Relaxed structures from a DFT study of C2H2 adsorbed on Co(0001)

They can include metastable forms and reference structures, such as a clean host or a free molecule. Learned potentials proposed many of the starting structures, and made any amorphous part.

A slab (C2Co64H2, net moment 103.1 μB), relaxed in rev-vdW-DF2 with the first 32 atoms held:
68
Lattice="9.913 0 0 -4.9565 8.5849 0 0 0 22.5" pbc="T T F"
Co 0 1.431 6
Co 2.478 1.431 6
Co 4.957 1.431 6
Co 7.435 1.431 6
Co -1.239 3.577 6
Co 1.239 3.577 6
Co 3.717 3.577 6
Co 6.196 3.577 6
Co -2.478 5.723 6
Co 0 5.723 6
Co 2.478 5.723 6
Co 4.957 5.723 6
Co -3.717 7.87 6
Co -1.239 7.87 6
Co 1.239 7.87 6
Co 3.717 7.87 6
Co 1.239 0.715 8.001
Co 3.717 0.715 8.001
Co 6.196 0.715 8.001
Co 8.674 0.715 8.001
Co 0 2.862 8.001
Co 2.478 2.862 8.001
Co 4.957 2.862 8.001
Co 7.435 2.862 8.001
Co -1.239 5.008 8.001
Co 1.239 5.008 8.001
Co 3.717 5.008 8.001
Co 6.196 5.008 8.001
Co -2.478 7.154 8.001
Co 0 7.154 8.001
Co 2.478 7.154 8.001
Co 4.957 7.154 8.001
Co 0.004 1.429 10.032
Co 7.443 1.429 10.032
Co -1.233 3.576 10.035
Co 1.243 3.579 10.029
Co 6.204 3.578 10.028
Co -2.471 5.726 10.039
Co 0.004 5.725 10.04
Co 2.486 5.712 10.042
Co 4.96 5.711 10.043
Co -3.714 7.865 10.031
Co -1.233 7.875 10.039
Co 1.248 7.865 10.031
Co 3.724 7.862 10.034
Co 2.485 1.431 10.054
Co 4.962 1.43 10.055
Co 3.723 3.569 10.055
Co 1.219 0.698 11.972
Co 3.721 0.737 12.038
Co 6.224 0.699 11.972
Co 8.678 0.705 11.971
Co 2.396 2.849 12.048
Co -0.004 2.855 11.971
Co 5.047 2.854 12.048
Co 7.447 2.855 11.971
Co -1.235 5.009 11.978
Co 1.221 5.019 11.971
Co 3.722 5.003 12.024
Co 6.222 5.018 11.97
Co 2.486 7.141 11.97
Co 4.959 7.14 11.969
Co -2.473 7.169 11.973
Co 0.004 7.168 11.974
C 3.72 2.171 13.426
C 3.721 3.57 13.401
H 3.72 4.176 14.32
H 3.718 1.598 14.364
